Relaxed structures from a DFT study of these cases:
- MoO2Cl2 adsorbed on a full inhibitor layer of butylphosphonic acid (bound by BuPO3H2 + OH* → PC4H10O3* + H2O; 4.5 per nm²) on hydroxylated monoclinic ZrO2(-111), with 4.5 bridging OH per nm²
- the reaction [C4H10O3P]H* + MoO2Cl2 → [C4H10O3P]MoO2Cl* + HCl at a full inhibitor layer of butylphosphonic acid (bound by BuPO3H2 + OH* → PC4H10O3* + H2O; 4.5 per nm²) on hydroxylated monoclinic ZrO2(-111), with 4.5 bridging OH per nm²
- the reaction O-H* + MoO2Cl2 → O-MoO2Cl* + HCl at a full inhibitor layer of butylphosphonic acid (bound by BuPO3H2 + OH* → PC4H10O3* + H2O; 4.5 per nm²) on hydroxylated monoclinic ZrO2(-111), with 4.5 bridging OH per nm²
- MoO2Cl2 adsorbed on a full inhibitor layer of butylphosphonic acid (bound by BuPO3H2 + OH* → PC4H10O3* + H2O; 4.5 per nm²), less one molecule per cell, on hydroxylated monoclinic ZrO2(-111), with 4.5 bridging OH per nm²
- the reaction O-H* + MoO2Cl2 → O-MoO2Cl* + HCl at a full inhibitor layer of butylphosphonic acid (bound by BuPO3H2 + OH* → PC4H10O3* + H2O; 4.5 per nm²), less one molecule per cell, on hydroxylated monoclinic ZrO2(-111), with 4.5 bridging OH per nm²
- the reaction [C4H10O3P]H* + MoO2Cl2 → [C4H10O3P]MoOCl2(OH)* at a full inhibitor layer of butylphosphonic acid (bound by BuPO3H2 + OH* → PC4H10O3* + H2O; 4.5 per nm²), less one molecule per cell, on hydroxylated monoclinic ZrO2(-111), with 4.5 bridging OH per nm²

They can include metastable forms and reference structures, such as a clean host or a free molecule. Learned potentials proposed many of the starting structures, and made any amorphous part.

A slab (C20H57O88P5Zr36), relaxed in r2SCAN+rVV10 with the first 45 atoms held:
206
Lattice="11.9703 0 0 -4.9808 11.1149 0 0 0 30" pbc="T T F"
H 0.136 2.003 6.001
H 6.455 5.707 6.001
H 0.808 9.414 6
H 7.439 2.711 6.131
H 1.79 6.416 6.131
H -3.862 10.115 6.135
O -0.314 2.757 6.399
O 6.005 6.461 6.4
O 0.357 10.167 6.4
O 7.946 3.331 6.665
O 2.297 7.037 6.664
O -3.355 10.739 6.665
O 10.665 0.424 7.316
O 5.014 4.129 7.315
O -0.636 7.834 7.316
O 4.149 0.677 7.63
O 8.146 0.699 7.563
Zr 9.684 2.355 7.648
O -1.501 4.382 7.631
O 2.496 4.404 7.561
Zr 4.033 6.059 7.648
O -3.155 8.109 7.562
O 4.819 8.087 7.63
Zr -1.617 9.764 7.648
Zr 3.741 2.632 8.046
Zr -1.91 6.337 8.046
Zr 4.411 10.042 8.046
Zr 6.226 0.108 8.101
Zr 0.575 3.813 8.1
Zr 6.894 7.518 8.101
O 1.751 2.014 8.175
O 8.07 5.719 8.178
O 2.42 9.424 8.178
Zr 0.501 0.4 8.405
Zr 6.821 4.106 8.405
Zr 1.17 7.811 8.405
O 5.89 2.14 8.743
O 0.24 5.845 8.743
O 6.559 9.55 8.743
O -0.659 2.231 9.026
O 5.661 5.936 9.027
O 0.01 9.641 9.027
O 8.57 3.07 9.241
O 2.919 6.775 9.241
O -2.731 10.48 9.241
O 3.81 3.034 9.989
O -1.843 6.728 9.988
O 4.473 10.437 9.977
O 6.682 0.199 10.323
O 1.026 3.906 10.317
O 7.352 7.603 10.316
O 0.236 0.308 10.537
O 6.567 4.026 10.545
O 0.912 7.724 10.545
Zr 5.539 2.048 10.875
Zr -0.105 5.756 10.89
Zr 6.218 9.447 10.865
O 4.25 0.466 11.017
O -1.408 4.167 11.028
O 4.905 7.87 11.013
Zr -0.275 2.338 11.129
Zr 8.623 3.555 11.239
Zr 6.056 6.058 11.155
Zr 0.406 9.749 11.161
Zr -2.668 10.953 11.24
Zr 2.968 7.251 11.261
O 9.747 1.736 11.429
O 4.107 5.443 11.44
O -1.536 9.147 11.427
Zr 8.444 0.145 11.575
Zr 2.799 3.871 11.589
Zr -2.83 7.559 11.594
O 1.803 1.877 11.794
O 8.125 5.583 11.855
O 2.452 9.274 11.866
O 7.307 2.005 12.099
O 1.664 5.688 12.094
O -3.97 9.389 12.07
O 5.142 10.251 12.438
O 4.529 2.896 12.492
O -1.125 6.592 12.491
O -0.174 2.825 13.177
O 6.146 6.57 13.173
O 0.453 10.23 13.203
O 8.949 3.687 13.424
O -2.298 11.107 13.424
O 3.303 7.357 13.468
O 8.082 0.064 13.682
O 2.466 3.75 13.713
O -3.18 7.502 13.714
O 0.162 0.182 13.857
Zr 1.477 1.725 13.874
Zr 7.872 5.505 13.969
Zr 2.186 9.167 14.005
O 0.877 7.578 14.144
Zr 7.69 2.079 14.243
O 6.551 3.926 14.195
Zr -3.611 9.525 14.24
Zr 2.047 5.761 14.317
Zr 5.201 10.755 14.438
Zr 4.607 3.407 14.493
Zr -1.091 7.069 14.562
O 5.786 1.506 14.71
Zr -1.33 3.643 14.675
O 0.138 5.085 14.68
Zr 5.026 7.379 14.721
O 6.469 8.921 14.688
O 9.718 1.661 14.778
Zr -0.567 10.945 14.817
O 4.117 5.373 14.906
O -1.594 9.092 14.96
O 3.232 1.742 15.09
O -2.368 5.462 15.072
O 3.953 9.186 15.089
O 6.829 6.209 15.714
O 1.128 9.952 15.686
O 0.637 1.945 15.872
H 3.049 1.775 16.037
O -3.502 10.668 16.102
O 8.024 2.906 16.385
O 1.998 6.362 16.373
O 11.009 0.039 16.516
H 1.519 10.27 16.505
P 0.471 0.592 16.628
O -0.471 6.992 16.66
O 4.762 3.102 16.782
O -1.518 3.478 16.83
O 5.087 7.345 16.924
O 4.276 0.564 17.023
P 6.317 6.49 17.141
H 7.01 2.049 17.198
H 10.01 0.845 17.332
P 0.776 6.392 17.292
P 9.175 2.875 17.416
H -0.253 4.443 17.427
H 5.469 4.48 17.445
H 2.971 8.754 17.411
P 4.924 1.806 17.612
H 8.57 6.79 17.598
H 7.699 8.305 17.587
O 6.45 1.524 17.844
O 0.513 4.921 17.816
O 9.416 1.423 17.929
O 6.019 5.169 17.921
C 7.671 7.285 17.991
H 0.517 9.158 18.137
H 2.631 10.317 18.156
C 2.679 9.237 18.347
H 1.939 0.691 18.436
C 0.866 0.892 18.357
H 0.715 1.958 18.555
H 8.814 4.837 18.633
C 1.155 7.228 18.836
C 1.298 8.751 18.788
H 7.569 3.648 18.926
C 8.649 3.782 18.87
H 4.729 9.364 19.008
H 3.197 2.423 19.067
H 7.109 10.1 19.053
C 4.238 2.135 19.236
H 2.05 6.747 19.243
H 11.001 0.326 19.323
C 0.084 0.038 19.353
C 3.771 8.999 19.382
H 0.328 6.945 19.495
H -2.124 7.229 19.526
C 7.706 7.293 19.515
H 4.738 3.031 19.616
H -0.614 3.198 19.635
H 3.897 7.936 19.601
H -2.777 8.843 19.634
H 3.964 0.059 19.751
H 1.093 9.142 19.791
H 7.546 6.28 19.897
H 6.889 7.905 19.912
H 6.416 0.459 20.038
H -1.068 4.836 20.018
C -2.917 7.819 20.002
C 4.323 0.973 20.235
C 9.294 3.421 20.208
C -1.208 3.796 20.332
H 3.546 9.518 20.32
H 9.163 2.351 20.396
C 0.598 0.179 20.782
C 5.711 0.724 20.829
H -3.399 10.822 20.869
H 0.75 1.241 21.006
H 6.45 2.767 20.981
H 8.73 3.942 20.991
H 3.627 1.185 21.054
C -2.762 7.768 21.514
H 0.66 10.967 21.488
C 6.254 1.905 21.622
H 6.425 9.639 21.57
H 10.641 0.094 21.765
C -0.69 3.615 21.751
H 0.377 3.835 21.82
H -1.787 8.148 21.827
C 6.622 10.691 21.793
H -2.852 6.742 21.879
H -3.529 8.365 22.013
H 7.196 1.65 22.112
H -0.844 2.59 22.1
H 5.549 2.22 22.396
H -1.214 4.278 22.444
H 7.009 10.752 22.812

A slab (C20H57O88P5Zr36), relaxed in r2SCAN+rVV10 with the first 45 atoms held:
206
Lattice="11.9703 0 0 -4.9808 11.1149 0 0 0 30" pbc="T T F"
H 0.136 2.003 6.001
H 6.455 5.707 6.001
H 0.808 9.414 6
H 7.439 2.711 6.131
H 1.79 6.416 6.131
H -3.862 10.115 6.135
O -0.314 2.757 6.399
O 6.005 6.461 6.4
O 0.357 10.167 6.4
O 7.946 3.331 6.665
O 2.297 7.037 6.664
O -3.355 10.739 6.665
O 10.665 0.424 7.316
O 5.014 4.129 7.315
O -0.636 7.834 7.316
O 4.149 0.677 7.63
O 8.146 0.699 7.563
Zr 9.684 2.355 7.648
O -1.501 4.382 7.631
O 2.496 4.404 7.561
Zr 4.033 6.059 7.648
O -3.155 8.109 7.562
O 4.819 8.087 7.63
Zr -1.617 9.764 7.648
Zr 3.741 2.632 8.046
Zr -1.91 6.337 8.046
Zr 4.411 10.042 8.046
Zr 6.226 0.108 8.101
Zr 0.575 3.813 8.1
Zr 6.894 7.518 8.101
O 1.751 2.014 8.175
O 8.07 5.719 8.178
O 2.42 9.424 8.178
Zr 0.501 0.4 8.405
Zr 6.821 4.106 8.405
Zr 1.17 7.811 8.405
O 5.89 2.14 8.743
O 0.24 5.845 8.743
O 6.559 9.55 8.743
O -0.659 2.231 9.026
O 5.661 5.936 9.027
O 0.01 9.641 9.027
O 8.57 3.07 9.241
O 2.919 6.775 9.241
O -2.731 10.48 9.241
O 3.81 3.042 9.988
O -1.843 6.73 9.989
O 4.473 10.437 9.976
O 6.682 0.196 10.319
O 1.027 3.908 10.317
O 7.354 7.606 10.317
O 0.236 0.308 10.537
O 6.567 4.029 10.546
O 0.913 7.723 10.543
Zr 5.535 2.049 10.876
Zr -0.103 5.755 10.889
Zr 6.22 9.446 10.864
O 4.247 0.467 11.004
O -1.407 4.17 11.028
O 4.906 7.869 11.012
Zr -0.275 2.339 11.131
Zr 0.408 9.748 11.147
Zr 8.622 3.558 11.239
Zr 6.059 6.058 11.158
Zr -2.67 10.955 11.239
Zr 2.97 7.247 11.263
O 9.748 1.736 11.429
O 4.111 5.442 11.449
O -1.536 9.151 11.428
Zr 8.442 0.146 11.572
Zr 2.797 3.872 11.592
Zr -2.831 7.564 11.597
O 1.802 1.879 11.796
O 8.129 5.591 11.856
O 2.453 9.268 11.865
O 7.308 2.004 12.086
O 1.661 5.69 12.104
O -3.97 9.39 12.078
O 5.139 10.248 12.434
O 4.511 2.878 12.493
O -1.112 6.607 12.496
O -0.169 2.832 13.173
O 6.154 6.585 13.176
O 0.465 10.247 13.178
O 8.955 3.697 13.416
O -2.291 11.111 13.425
O 3.299 7.353 13.475
O 8.069 0.057 13.682
O 2.467 3.757 13.718
O -3.171 7.507 13.72
O 0.167 0.185 13.847
Zr 1.482 1.734 13.881
Zr 7.877 5.501 13.974
Zr 2.197 9.172 14
O 6.525 3.937 14.109
Zr 7.681 2.093 14.236
O 0.894 7.582 14.202
Zr 2.041 5.759 14.341
Zr -3.61 9.536 14.253
Zr 5.201 10.754 14.427
Zr 4.606 3.415 14.496
Zr -1.098 7.065 14.558
O 5.787 1.487 14.694
O 9.706 1.653 14.743
Zr -1.333 3.629 14.677
O 0.125 5.093 14.688
Zr 5.035 7.374 14.723
O 6.482 8.926 14.707
Zr -0.56 10.962 14.768
O 4.113 5.378 14.921
O -1.592 9.106 14.978
O 3.231 1.766 15.106
O -2.359 5.467 15.082
O 3.964 9.176 15.082
O 6.852 6.212 15.715
O 1.106 9.947 15.706
O 0.585 1.995 15.833
H 3.139 1.647 16.064
O -3.51 10.744 16.111
O 7.972 3.058 16.228
H 0.817 9.261 16.321
O 1.952 6.236 16.442
O 10.989 0.061 16.491
P 0.434 0.652 16.613
O -0.45 7.071 16.675
O 4.894 3.11 16.77
O 10.412 3.386 16.811
O 5.099 7.321 16.927
O 4.277 0.623 17.036
P 6.351 6.497 17.145
H 9.878 0.83 17.198
P 9.046 2.862 17.29
P 0.719 6.355 17.341
H 6.952 1.004 17.444
H -0.391 4.424 17.42
H 5.62 4.447 17.446
H 2.956 8.614 17.412
P 4.944 1.843 17.644
H 7.69 8.355 17.554
O 9.15 1.345 17.689
H 8.596 6.859 17.664
O 0.311 4.931 17.893
O 6.105 5.175 17.938
C 7.671 7.35 17.995
O 6.419 1.487 18.092
H 2.686 10.187 18.122
C 0.753 1.01 18.348
C 2.712 9.119 18.348
H 0.534 9.151 18.271
H 1.821 0.827 18.502
H 0.578 2.081 18.498
H 8.722 4.776 18.583
C 8.701 3.709 18.822
C 1.125 7.172 18.894
C 1.337 8.688 18.856
H 4.779 9.207 18.949
H 3.208 2.678 18.959
H 7.006 10.234 19.101
H 10.827 0.421 19.175
C 4.195 2.278 19.214
H 7.69 3.472 19.152
C 11.883 0.186 19.324
H 1.999 6.657 19.304
C 3.826 8.864 19.354
H -1.222 3.425 19.471
H 0.283 6.924 19.548
C 7.625 7.421 19.518
H 4.766 3.121 19.621
H 3.937 7.801 19.579
H 3.742 0.228 19.733
H -2.211 7.549 19.692
H -3.006 9.102 19.653
H 6.735 7.97 19.845
C 9.741 3.381 19.897
H 7.535 6.412 19.934
H 1.206 9.073 19.873
C -3.088 8.09 20.067
C 4.082 1.141 20.236
H 9.59 2.354 20.243
H 6.152 0.535 20.313
H 3.638 9.397 20.292
H -2.143 5.363 20.701
C 0.275 0.441 20.782
H 1.275 0.043 20.989
C 5.365 0.842 21.006
H 3.298 1.405 20.953
H 0.333 1.523 20.956
C 9.672 4.345 21.074
H 5.717 1.762 21.487
H 8.665 4.326 21.506
H 6.127 9.872 21.544
H 10.245 0.286 21.6
C -3.061 8.141 21.588
H -0.172 9.947 21.589
H -0.253 4.086 21.731
C 6.247 10.941 21.734
H -3.105 7.136 22.015
H -2.152 8.621 21.956
H 8.058 8.703 21.978
C -1.263 4.03 22.144
C 0.166 10.876 22.056
H 10.567 3.021 22.541
H 1.084 10.656 22.604
H 4.385 0.061 22.781
H 6.54 11.066 22.778
H -1.322 4.729 22.98

A slab (C20Cl2H57MoO90P5Zr36), relaxed in r2SCAN+rVV10 with the first 45 atoms held:
211
Lattice="11.9703 0 0 -4.9808 11.1149 0 0 0 32.5" pbc="T T F"
H 0.136 2.003 6.001
H 6.455 5.707 6.001
H 0.808 9.414 6
H 7.439 2.711 6.131
H 1.79 6.416 6.131
H -3.862 10.115 6.135
O -0.314 2.757 6.399
O 6.005 6.461 6.4
O 0.357 10.167 6.4
O 7.946 3.331 6.665
O 2.297 7.037 6.664
O -3.355 10.739 6.665
O 10.665 0.424 7.316
O 5.014 4.129 7.315
O -0.636 7.834 7.316
O 4.149 0.677 7.63
O 8.146 0.699 7.563
Zr 9.684 2.355 7.648
O -1.501 4.382 7.631
O 2.496 4.404 7.561
Zr 4.033 6.059 7.648
O -3.155 8.109 7.562
O 4.819 8.087 7.63
Zr -1.617 9.764 7.648
Zr 3.741 2.632 8.046
Zr -1.91 6.337 8.046
Zr 4.411 10.042 8.046
Zr 6.226 0.108 8.101
Zr 0.575 3.813 8.1
Zr 6.894 7.518 8.101
O 1.751 2.014 8.175
O 8.07 5.719 8.178
O 2.42 9.424 8.178
Zr 0.501 0.4 8.405
Zr 6.821 4.106 8.405
Zr 1.17 7.811 8.405
O 5.89 2.14 8.743
O 0.24 5.845 8.743
O 6.559 9.55 8.743
O -0.659 2.231 9.026
O 5.661 5.936 9.027
O 0.01 9.641 9.027
O 8.57 3.07 9.241
O 2.919 6.775 9.241
O -2.731 10.48 9.241
O 3.809 3.044 9.993
O -1.841 6.731 9.987
O 4.472 10.443 9.976
O 6.684 0.2 10.313
O 1.03 3.902 10.322
O 7.353 7.608 10.316
O 0.24 0.315 10.537
O 6.566 4.026 10.547
O 0.914 7.717 10.54
Zr 5.535 2.051 10.884
Zr -0.103 5.748 10.887
Zr 6.215 9.45 10.865
O 4.242 0.471 10.987
O -1.404 4.166 11.04
O 4.904 7.871 11.008
Zr 0.411 9.741 11.111
Zr -0.266 2.339 11.152
Zr 8.621 3.552 11.245
Zr 6.059 6.056 11.155
Zr -2.676 10.968 11.237
Zr 2.973 7.245 11.263
O 9.752 1.737 11.438
O -1.533 9.159 11.434
O 4.111 5.439 11.452
Zr 8.438 0.154 11.577
Zr 2.804 3.857 11.607
Zr -2.834 7.572 11.592
O 1.804 1.882 11.825
O 8.131 5.588 11.85
O 2.454 9.272 11.86
O 7.306 2.005 12.1
O 1.664 5.676 12.107
O -3.973 9.4 12.075
O 5.137 10.258 12.434
O 4.514 2.871 12.51
O -1.118 6.606 12.484
O 0.492 10.3 13.114
O -0.152 2.835 13.198
O 6.155 6.588 13.163
O 2.678 0.007 13.414
O 8.953 3.696 13.428
O 3.293 7.369 13.463
O 8.069 0.067 13.691
O -3.177 7.515 13.709
O 2.473 3.737 13.759
O 0.17 0.201 13.866
Zr 1.517 1.742 13.945
Zr 7.875 5.506 13.968
Zr 2.2 9.181 13.997
O 6.529 3.935 14.147
O 0.883 7.604 14.152
Zr 7.677 2.096 14.278
Zr 2.042 5.771 14.32
Zr -3.627 9.547 14.258
Zr 5.2 10.767 14.427
Zr 4.603 3.405 14.539
Zr -1.107 7.076 14.534
Zr -0.547 10.966 14.64
O 5.787 1.484 14.729
Zr -1.328 3.636 14.68
O 0.124 5.115 14.685
Zr 5.031 7.377 14.709
O 6.468 8.943 14.694
O 9.706 1.666 14.766
O 4.109 5.397 14.884
O -1.604 9.128 14.94
O -2.359 5.478 15.077
O 3.955 9.186 15.068
O 3.287 1.704 15.187
O 6.873 6.263 15.686
O 0.997 9.924 15.689
O 0.572 1.989 15.87
H 3.294 1.589 16.23
H 0.647 9.167 16.182
O -3.571 10.718 16.151
O 7.973 3.013 16.294
O 1.971 6.305 16.394
O 10.935 0.092 16.525
O -0.426 7.156 16.628
P 0.409 0.654 16.665
O 4.957 3.373 16.791
O 10.406 3.448 16.839
O 5.137 7.388 16.895
P 6.417 6.607 17.121
H 9.973 0.815 17.229
P 9.062 2.915 17.347
P 0.735 6.424 17.293
H 2.968 8.429 17.315
H -0.433 4.512 17.388
H 5.735 4.57 17.42
H 8.665 7.025 17.498
H 7.73 8.509 17.494
O 3.636 1.367 17.583
H 2.714 10.093 17.743
O 9.266 1.402 17.792
O 0.327 4.991 17.796
H 2.391 3.896 17.927
O 6.2 5.309 17.945
C 7.755 7.49 17.902
P 4.314 2.649 17.993
C 2.753 9.085 18.158
H 0.572 9.203 18.216
C 0.658 1.005 18.404
H 1.736 0.952 18.572
H 0.36 2.049 18.552
H 3.689 4.827 18.616
H 8.631 4.824 18.593
C 3.183 3.859 18.684
H 4.838 9.229 18.702
H 8.282 0.948 18.759
C 8.571 3.76 18.841
C 1.153 7.225 18.841
C 1.395 8.733 18.765
H 7.504 3.557 18.945
O 5.435 2.342 19.06
H 7.096 10.155 19.122
H 10.791 0.214 19.216
H 2.031 6.706 19.239
C 3.885 8.978 19.169
C 11.865 0.087 19.358
O 7.527 0.728 19.433
C 7.826 7.508 19.428
H -2.007 7.661 19.389
H 0.32 6.994 19.513
H -2.813 9.201 19.535
H 3.977 7.961 19.562
H -0.578 3.714 19.677
H 7.772 6.485 19.815
H 6.961 8.036 19.845
H 1.336 9.132 19.782
C -2.845 8.164 19.889
H -1.41 5.214 19.994
H 3.72 9.647 20.019
C 2.564 3.651 20.068
H 1.645 4.245 20.096
H 2.257 2.61 20.189
C 9.299 3.484 20.162
H 9.414 2.406 20.324
C -1.325 4.173 20.328
H 4.403 5.824 20.404
Mo 6.166 1.221 20.485
Cl 4 0.412 20.68
C 0.229 0.359 20.82
H 1.264 0.065 21.022
H 0.18 1.438 21.001
H 8.634 3.833 20.957
C 3.446 4.057 21.247
H 4.363 3.468 21.251
C 3.813 5.536 21.277
H 2.921 6.168 21.306
C -2.655 8.117 21.397
O 6.557 2.505 21.473
H 6.278 9.672 21.587
H 5.24 11.093 21.628
H -1.716 8.588 21.693
C -0.849 4.14 21.774
H -2.644 7.085 21.757
C 6.27 10.751 21.767
H 0.128 4.613 21.887
H -3.464 8.638 21.914
Cl 1.723 10.695 22.035
H -0.767 3.113 22.141
H 2.918 3.796 22.17
H 4.41 5.771 22.159
H -1.551 4.663 22.427
H 6.539 10.916 22.812
